Relaxed structures: P6/mmm TaB2(10-12) on Pm-3m ScPt3(100)

4 cells of TaB2(10-12) on 5 of ScPt3(100), with [14-5-3] along [012]; the film is strained by +1.9% and +0.0% in the plane and −0.4% along its normal. The learned potential PET-MAD placed the film on the substrate, for up to three pairs of terminations. DFT then relaxed up to 6 Å on each side of the interface, with the rest of the substrate held and the rest of the film rigid, and the same atoms of each slab alone.

The strained slab of P6/mmm TaB2(10-12) alone (64 B and 32 Ta atoms), relaxed in r2SCAN+rVV10:
96
Lattice="3.9734 7.9469 0 -7.9469 3.9734 0 0 0 24" pbc="T T F"
Ta -0.38 3.501 6.854
Ta -7.333 4.495 6.854
Ta -1.373 6.481 6.854
Ta -2.367 9.461 6.854
B -4.145 2.247 7.177
B -5.251 3.533 7.184
B 1.815 4.233 7.177
B -5.138 5.226 7.177
B 0.709 5.52 7.184
B -6.244 6.513 7.183
B 0.822 7.213 7.177
B -0.284 8.5 7.183
Ta -2.158 1.253 8.105
Ta -3.151 4.233 8.105
Ta 2.809 6.22 8.105
Ta -4.144 7.213 8.105
B 0.1 2.005 8.533
B -0.893 4.986 8.533
B -1.887 7.965 8.533
B -2.88 10.946 8.533
B -0.144 0.269 9.003
B -1.137 3.249 9.003
B -2.131 6.229 9.003
B -3.124 9.209 9.003
Ta 1.103 3.995 9.491
Ta -5.851 4.989 9.491
Ta 0.109 6.975 9.491
Ta -0.884 9.955 9.491
B -2.61 2.758 9.911
B -3.603 5.738 9.911
B 2.357 7.725 9.911
B -4.596 8.718 9.911
B -3.826 4.008 10.363
B 2.135 5.995 10.363
B -4.819 6.988 10.363
B 1.141 8.975 10.363
Ta -0.579 1.779 10.844
Ta -1.573 4.759 10.844
Ta -2.566 7.739 10.844
Ta -3.56 10.719 10.844
B -5.271 3.526 11.311
B 0.689 5.513 11.311
B -6.264 6.506 11.311
B -0.304 8.493 11.311
B 0.471 3.785 11.781
B -6.482 4.778 11.781
B -0.522 6.765 11.781
B -1.515 9.745 11.781
Ta -3.225 2.553 12.252
Ta -4.218 5.533 12.252
Ta 1.742 7.519 12.252
Ta -5.211 8.513 12.252
B 0.032 0.327 12.701
B -0.962 3.307 12.701
B -1.955 6.287 12.701
B -2.948 9.268 12.701
B -1.191 1.575 13.157
B -2.184 4.555 13.157
B -3.177 7.535 13.157
B -4.171 10.515 13.157
Ta 1.052 2.323 13.654
Ta -5.901 3.316 13.654
Ta 0.059 5.303 13.654
Ta -0.935 8.283 13.654
B -3.646 4.069 14.086
B 2.314 6.055 14.086
B -4.639 7.048 14.086
B 1.321 9.035 14.086
B -3.901 2.327 14.549
B 2.059 4.314 14.549
B -4.895 5.307 14.549
B 1.066 7.294 14.549
Ta -1.602 3.092 14.969
Ta -2.595 6.072 14.969
Ta 3.365 8.059 14.969
Ta -3.588 9.052 14.969
B 0.619 3.834 15.648
B -6.334 4.828 15.648
B -0.374 6.815 15.648
B -1.367 9.795 15.648
B 0.411 2.109 16.104
B -0.582 5.089 16.104
B -1.576 8.069 16.104
B -2.569 11.049 16.104
Ta -4.218 3.877 16.325
Ta 1.742 5.863 16.325
Ta -5.212 6.857 16.325
Ta 0.748 8.843 16.325
B -1.08 1.611 16.893
B -2.073 4.591 16.893
B -3.067 7.571 16.893
B -4.06 10.551 16.893
B -2.325 2.851 17.143
B -3.319 5.831 17.143
B 2.642 7.817 17.143
B -4.312 8.811 17.143

The interface (64 B, 45 Pt, 15 Sc and 32 Ta atoms), relaxed in r2SCAN+rVV10:
156
Lattice="3.9734 7.9469 0 -7.9469 3.9734 0 0 0 35.84" pbc="T T F"
Sc -7.946 3.972 6.985
Sc -3.973 3.972 6.985
Sc 0 3.972 6.985
Sc -3.973 7.946 6.985
Sc 0 7.946 6.985
Pt -1.989 1.986 7.061
Pt -5.963 5.959 7.061
Pt -1.989 5.959 7.061
Pt 1.984 5.959 7.061
Pt -1.989 9.933 7.061
Pt -3.973 1.986 9.006
Pt 0.001 1.986 9.006
Pt -5.961 3.974 9.005
Pt -1.987 3.974 9.005
Pt 1.986 3.974 9.005
Pt -3.973 5.96 9.006
Pt 0.001 5.96 9.006
Pt -1.987 7.948 9.005
Pt 1.986 7.948 9.005
Pt -3.973 9.933 9.006
Pt -1.987 1.988 11.003
Sc -3.975 3.972 11.002
Sc -0.002 3.972 11.002
Pt -5.96 5.961 11.003
Pt -1.987 5.961 11.003
Pt 1.987 5.961 11.003
Sc -3.975 7.946 11.002
Sc -0.002 7.946 11.002
Sc 3.971 7.946 11.002
Pt -1.987 9.935 11.003
Pt -3.984 2.002 12.973
Pt 0.005 1.998 12.972
Pt -5.976 3.97 12.971
Pt -1.994 3.976 12.958
Pt 1.983 3.983 12.97
Pt -3.976 5.96 12.957
Pt 0.005 5.977 12.97
Pt -1.986 7.962 12.977
Pt 1.988 7.96 12.97
Pt -3.986 9.927 12.979
Pt -1.998 2.023 14.935
Sc 0.025 4.009 14.933
Pt -5.927 5.93 14.94
Pt -1.985 5.969 14.903
Sc -4.022 7.896 14.938
Sc 3.936 7.939 14.94
Sc 0.054 8.01 14.945
Sc -3.985 3.993 14.966
Pt 1.955 6.002 14.991
Pt -2.018 9.954 14.955
Pt 0.031 2.021 16.792
Pt -1.965 7.924 16.798
Pt -2.02 4.009 16.879
Pt -4.071 9.92 16.912
Pt -4.019 2.037 16.997
Pt 1.9 3.997 16.995
Pt -5.97 4.075 17.034
Pt 0.049 6.033 17.042
Pt -4.069 6.06 17.169
Pt 1.951 8.02 17.196
B -1.636 5.641 18.312
B -3.605 11.592 18.369
B -0.601 2.755 18.566
B -2.573 8.725 18.553
B -0.79 0.983 18.783
B -2.781 6.941 18.787
B -1.775 3.953 18.962
B -3.755 9.91 18.981
Ta -6.421 5.747 19.276
Ta -0.472 7.71 19.3
Ta -1.459 10.643 19.341
Ta 0.547 4.686 19.356
B -4.215 6.433 19.645
B 1.738 8.417 19.643
B -3.216 3.464 19.787
B -5.194 9.424 19.81
B -3.412 1.731 20.161
B -4.399 4.719 20.16
B 1.563 6.706 20.166
B -5.393 7.695 20.175
Ta -1.174 2.462 20.729
Ta -2.151 5.485 20.69
Ta -3.154 8.425 20.733
Ta -4.138 11.438 20.717
B -5.86 4.24 21.104
B 0.102 6.223 21.11
B -0.88 9.191 21.148
B 1.106 3.237 21.151
B -0.127 4.484 21.607
B -7.073 5.483 21.584
B -1.11 7.469 21.585
B -2.113 10.444 21.601
Ta -3.847 3.247 22.119
Ta 2.116 5.234 22.126
Ta -4.836 6.221 22.125
Ta 1.132 8.21 22.13
B -0.592 1.02 22.562
B -1.584 4.004 22.559
B -2.579 6.978 22.558
B -3.567 9.964 22.56
B -1.811 2.269 23.034
B -2.8 5.248 23.025
B 3.16 7.239 23.027
B -3.797 8.229 23.036
Ta 0.442 3.016 23.475
Ta -6.515 4.013 23.472
Ta -0.555 6.001 23.475
Ta -1.548 8.978 23.471
B -3.261 1.785 23.954
B -4.254 4.765 23.954
B 1.706 6.752 23.954
B -5.248 7.745 23.954
B -4.473 3.036 24.415
B 1.487 5.023 24.415
B -5.466 6.016 24.415
B 0.494 8.003 24.415
Ta -1.222 0.809 24.897
Ta -2.215 3.789 24.897
Ta -3.208 6.769 24.897
Ta -4.202 9.749 24.897
B 0.046 4.544 25.347
B -6.907 5.537 25.347
B -0.947 7.524 25.347
B -1.94 10.504 25.347
B -0.189 2.81 25.801
B -7.143 3.803 25.801
B -1.183 5.79 25.801
B -2.176 8.77 25.801
Ta -4.89 4.552 26.253
Ta 1.07 6.539 26.253
Ta -5.883 7.532 26.253
Ta 0.077 9.519 26.253
B -1.645 2.325 26.737
B -2.639 5.305 26.737
B 3.322 7.292 26.737
B -3.632 8.285 26.737
B -2.887 3.566 27.187
B -3.88 6.546 27.187
B 2.08 8.533 27.187
B -4.873 9.526 27.187
Ta 0.396 1.349 27.623
Ta -0.598 4.329 27.623
Ta -1.591 7.309 27.623
Ta -2.585 10.29 27.623
B -4.406 3.058 28.404
B 1.554 5.044 28.404
B -5.399 6.038 28.404
B 0.561 8.024 28.404
B 1.406 3.339 28.54
B -5.548 4.332 28.54
B 0.412 6.319 28.54
B -0.581 9.299 28.54
Ta -2.342 2.093 28.884
Ta -3.335 5.073 28.884
Ta 2.625 7.059 28.884
Ta -4.328 8.053 28.884

The strained slab of P6/mmm TaB2(10-12) alone (64 B and 32 Ta atoms), relaxed in r2SCAN+rVV10:
96
Lattice="3.9734 7.9469 0 -7.9469 3.9734 0 0 0 24" pbc="T T F"
B -0.454 2.746 6.809
B -7.408 3.739 6.809
B -1.448 5.726 6.809
B -2.441 8.706 6.809
B -0.695 1.01 7.066
B -1.688 3.99 7.066
B -2.682 6.97 7.066
B -3.675 9.95 7.066
Ta 0.471 4.71 7.656
Ta -6.482 5.704 7.656
Ta -0.522 7.69 7.656
Ta -1.515 10.67 7.656
B -3.163 3.499 7.898
B -4.156 6.479 7.898
B 1.804 8.465 7.898
B -5.15 9.459 7.898
B -3.377 1.772 8.352
B -4.371 4.752 8.352
B 1.589 6.738 8.352
B -5.364 7.732 8.352
Ta -1.158 2.511 9.021
Ta -2.151 5.492 9.021
Ta -3.144 8.472 9.021
Ta -4.138 11.452 9.021
B 1.127 3.273 9.399
B -5.826 4.267 9.399
B 0.134 6.253 9.399
B -0.859 9.233 9.399
B -0.113 4.516 9.876
B -7.066 5.509 9.876
B -1.106 7.495 9.876
B -2.099 10.476 9.876
Ta -3.831 3.276 10.369
Ta 2.129 5.263 10.369
Ta -4.824 6.256 10.369
Ta 1.136 8.243 10.369
B -0.581 1.048 10.828
B -1.575 4.028 10.828
B -2.568 7.008 10.828
B -3.561 9.988 10.828
B -1.796 2.299 11.296
B -2.789 5.279 11.296
B 3.171 7.266 11.296
B -3.783 8.259 11.296
Ta 0.452 3.048 11.727
Ta -6.502 4.042 11.727
Ta -0.542 6.028 11.727
Ta -1.535 9.008 11.727
B -3.239 1.818 12.216
B -4.233 4.798 12.216
B 1.727 6.785 12.216
B -5.226 7.778 12.216
B -4.451 3.069 12.678
B 1.509 5.056 12.678
B -5.444 6.049 12.678
B 0.516 8.036 12.678
Ta -1.2 0.842 13.159
Ta -2.193 3.822 13.159
Ta -3.187 6.802 13.159
Ta -4.18 9.782 13.159
B 0.068 4.577 13.61
B -6.885 5.57 13.61
B -0.925 7.557 13.61
B -1.919 10.537 13.61
B -0.167 2.843 14.063
B -7.121 3.836 14.063
B -1.161 5.823 14.063
B -2.154 8.803 14.063
Ta -4.868 4.585 14.515
Ta 1.092 6.572 14.515
Ta -5.861 7.565 14.515
Ta 0.099 9.552 14.515
B -1.623 2.358 14.999
B -2.617 5.338 14.999
B 3.344 7.325 14.999
B -3.61 8.318 14.999
B -2.865 3.599 15.45
B -3.858 6.579 15.45
B 2.102 8.566 15.45
B -4.852 9.559 15.45
Ta 0.417 1.382 15.885
Ta -0.576 4.362 15.885
Ta -1.569 7.342 15.885
Ta -2.563 10.322 15.885
B -4.384 3.09 16.666
B 1.576 5.077 16.666
B -5.377 6.07 16.666
B 0.583 8.057 16.666
B 1.428 3.372 16.802
B -5.526 4.365 16.802
B 0.434 6.352 16.802
B -0.559 9.332 16.802
Ta -2.32 2.126 17.146
Ta -3.313 5.106 17.146
Ta 2.647 7.092 17.146
Ta -4.306 8.086 17.146

The interface (64 B, 45 Pt, 15 Sc and 32 Ta atoms), relaxed in r2SCAN+rVV10:
156
Lattice="3.9734 7.9469 0 -7.9469 3.9734 0 0 0 35.84" pbc="T T F"
Pt 0 1.985 6.825
Pt -5.961 3.972 6.825
Pt -1.988 3.972 6.825
Pt 1.986 3.972 6.825
Pt -3.973 5.959 6.825
Pt 0 5.959 6.825
Pt -1.988 7.945 6.825
Pt 1.986 7.945 6.825
Pt -3.973 9.932 6.825
Pt 0 9.932 6.825
Pt -1.987 1.986 8.741
Sc -7.945 3.973 8.679
Sc -3.971 3.973 8.679
Sc 0.002 3.973 8.679
Pt -5.96 5.96 8.741
Pt -1.987 5.96 8.741
Pt 1.986 5.96 8.741
Sc -3.971 7.947 8.679
Sc 0.002 7.947 8.679
Pt -1.987 9.933 8.741
Pt -3.974 1.986 10.704
Pt 0 1.986 10.704
Pt -5.961 3.972 10.704
Pt -1.987 3.973 10.704
Pt 1.986 3.972 10.704
Pt -3.974 5.959 10.704
Pt 0 5.959 10.704
Pt -1.987 7.946 10.704
Pt 1.986 7.946 10.704
Pt -3.974 9.933 10.704
Sc -0.018 0.018 12.652
Pt -1.994 1.982 12.678
Sc -3.949 3.962 12.651
Sc -0.017 3.996 12.66
Pt -5.966 5.972 12.67
Pt -1.987 5.966 12.685
Pt 1.977 5.967 12.675
Sc -3.968 7.946 12.674
Sc 0.013 7.937 12.678
Pt -1.986 9.917 12.659
Pt -5.927 3.975 14.588
Pt -1.975 3.965 14.632
Pt -3.978 9.992 14.606
Pt 0.029 2.027 14.672
Pt 1.93 3.993 14.661
Pt -4.033 5.926 14.656
Pt -1.929 7.935 14.663
Pt 1.982 7.975 14.677
Pt -0.018 9.91 14.704
Pt 0.033 5.974 14.767
Sc -4.024 7.987 16.291
Sc -7.666 4.076 16.492
Pt -1.987 2.032 16.595
Sc -4.117 3.906 16.61
Pt -2.075 5.861 16.556
Sc 0.174 3.979 16.707
Pt -2.062 9.878 16.724
Pt 2.138 6.201 16.777
Sc -0.022 7.94 16.782
Pt -5.635 6.035 17.392
Ta -1.281 0.766 18.745
Ta -2.107 3.707 18.742
Ta -3.145 6.635 18.738
Ta -4.17 9.653 18.719
B -6.988 5.415 18.95
B -1.965 10.395 18.889
B -0.001 4.41 19.18
B -0.974 7.396 19.157
B -7.154 3.7 19.389
B -1.129 5.696 19.428
B -2.14 8.655 19.4
B -0.18 2.699 19.478
Ta -4.929 4.436 20.007
Ta 1.034 6.414 20.008
Ta -5.928 7.41 20.036
Ta 0.02 9.391 20.046
B 3.295 7.162 20.432
B -1.684 2.204 20.486
B -2.665 5.194 20.477
B -3.659 8.161 20.464
B -2.907 3.461 20.902
B -3.891 6.434 20.918
B 2.055 8.412 20.933
B -4.888 9.403 20.908
Ta 0.336 1.207 21.385
Ta -0.65 4.197 21.432
Ta -1.645 7.183 21.429
Ta -2.633 10.162 21.375
B -4.37 2.966 21.824
B 1.595 4.953 21.842
B -5.366 5.941 21.827
B 0.601 7.929 21.84
B 1.379 3.217 22.306
B -5.574 4.218 22.294
B 0.387 6.198 22.31
B -0.609 9.188 22.303
Ta -2.34 1.982 22.778
Ta -3.335 4.966 22.781
Ta 2.629 6.941 22.769
Ta -4.329 7.944 22.782
B -0.07 2.733 23.249
B -7.025 3.727 23.23
B -2.064 8.704 23.241
B -1.065 5.722 23.257
B -0.29 1.006 23.698
B -1.288 3.986 23.718
B -2.281 6.971 23.715
B -3.275 9.951 23.693
Ta -4.985 2.756 24.18
Ta 0.976 4.743 24.18
Ta -5.978 5.736 24.18
Ta -0.018 7.723 24.18
B -2.721 3.511 24.628
B -3.715 6.491 24.628
B 2.245 8.478 24.628
B -4.708 9.471 24.628
B -2.95 1.779 25.085
B -3.944 4.759 25.085
B 2.016 6.745 25.085
B -4.937 7.739 25.085
Ta -0.708 2.526 25.582
Ta -1.701 5.506 25.582
Ta -2.694 8.486 25.582
Ta -3.688 11.466 25.582
B 1.548 3.279 26.014
B -5.406 4.272 26.014
B 0.554 6.259 26.014
B -0.439 9.239 26.014
B 0.299 4.517 26.477
B -6.654 5.511 26.477
B -0.694 7.497 26.477
B -1.688 10.477 26.477
Ta -3.362 3.296 26.897
Ta 2.599 5.283 26.897
Ta -4.355 6.276 26.897
Ta 1.605 8.263 26.897
B -0.147 1.058 27.576
B -1.14 4.038 27.576
B -2.134 7.018 27.576
B -3.127 9.998 27.576
B -1.349 2.313 28.032
B -2.342 5.293 28.032
B 3.618 7.279 28.032
B -3.336 8.273 28.032
Ta 0.976 3.087 28.252
Ta -5.978 4.08 28.252
Ta -0.018 6.067 28.252
Ta -1.011 9.047 28.252
B -2.84 1.814 28.821
B -3.833 4.795 28.821
B 2.127 6.781 28.821
B -4.826 7.775 28.821
B -4.085 3.054 29.071
B 1.875 5.041 29.071
B -5.078 6.034 29.071
B 0.882 8.021 29.071
